Relaxed structures from a DFT study of these cases:
- Al (Fm-3m)
- pseudomorphic Al on monolayer WS2

They can include metastable forms and reference structures, such as a clean host or a free molecule. Learned potentials proposed many of the starting structures, and made any amorphous part.

Whole layers (AlS2W), relaxed in r2SCAN+rVV10:
4
Lattice="3.1701 0 0 1.5851 2.7454 0 0 0 25.1" pbc="T T F"
S 1.386 1.26 1.801
W 2.971 0.345 3.37
S 1.386 1.26 4.958
Al 1.389 1.253 7.523

Whole layers (AlS2W), relaxed in PBEsol:
4
Lattice="3.1463 0 0 1.5732 2.7248 0 0 0 24.9115" pbc="T T F"
S 1.573 0.454 1.705
W 1.573 2.27 3.279
S 1.573 0.454 4.87
Al 1.573 0.455 7.424

Whole layers (AlS2W), relaxed in rev-vdW-DF2:
4
Lattice="3.1733 0 0 1.5866 2.7482 0 0 0 25.1254" pbc="T T F"
S 1.587 0.458 1.716
W 1.587 2.29 3.298
S 1.587 0.458 4.898
Al 1.587 0.458 7.509

Whole layers (Al2S2W), relaxed in PBEsol:
5
Lattice="3.1463 0 0 1.5732 2.7248 0 0 0 24.9115" pbc="T T F"
S 1.573 0.454 1.676
W 1.573 2.271 3.245
S 1.573 0.454 4.837
Al 1.573 0.454 7.418
Al 3.146 1.362 9.623

Whole layers (Al2S2W), relaxed in rev-vdW-DF2:
5
Lattice="3.1733 0 0 1.5866 2.7482 0 0 0 25.1254" pbc="T T F"
S 1.587 0.458 1.609
W 1.587 2.29 3.187
S 1.587 0.458 4.778
Al 1.586 0.458 7.592
Al 3.172 1.373 9.853

Whole layers (Al2S2W), relaxed in r2SCAN+rVV10:
5
Lattice="3.1701 0 0 1.5851 2.7454 0 0 0 25.1" pbc="T T F"
S 1.585 0.458 1.732
W 1.585 2.288 3.296
S 1.585 0.458 4.885
Al 1.585 0.457 7.442
Al 3.17 1.373 9.615

Whole layers (Al3S2W), relaxed in r2SCAN+rVV10:
6
Lattice="3.1701 0 0 1.5851 2.7454 0 0 0 25.1" pbc="T T F"
S 1.585 0.456 1.576
W 1.585 2.287 3.14
S 1.585 0.456 4.716
Al 1.585 0.458 7.576
Al 3.17 1.374 9.752
Al 1.585 0.46 11.942

Whole layers (Al3S2W), relaxed in r2SCAN+rVV10:
6
Lattice="3.1701 0 0 1.5851 2.7454 0 0 0 25.1" pbc="T T F"
S 1.713 0.531 1.687
W 1.712 2.362 3.251
S 1.713 0.531 4.832
Al 1.722 0.536 7.539
Al 3.307 1.452 9.696
Al 1.721 2.366 11.877

Whole layers (Al3S2W), relaxed in PBEsol:
6
Lattice="3.1463 0 0 1.5732 2.7248 0 0 0 24.9115" pbc="T T F"
S 1.704 0.53 1.645
W 1.704 2.346 3.213
S 1.704 0.53 4.8
Al 1.704 0.53 7.463
Al 3.276 1.438 9.654
Al 1.706 2.347 11.864

Whole layers (Al3S2W), relaxed in rev-vdW-DF2:
6
Lattice="3.1733 0 0 1.5866 2.7482 0 0 0 25.1254" pbc="T T F"
S 1.716 0.532 1.608
W 1.716 2.365 3.185
S 1.716 0.533 4.777
Al 1.721 0.536 7.579
Al 3.309 1.452 9.79
Al 1.722 2.368 12.015
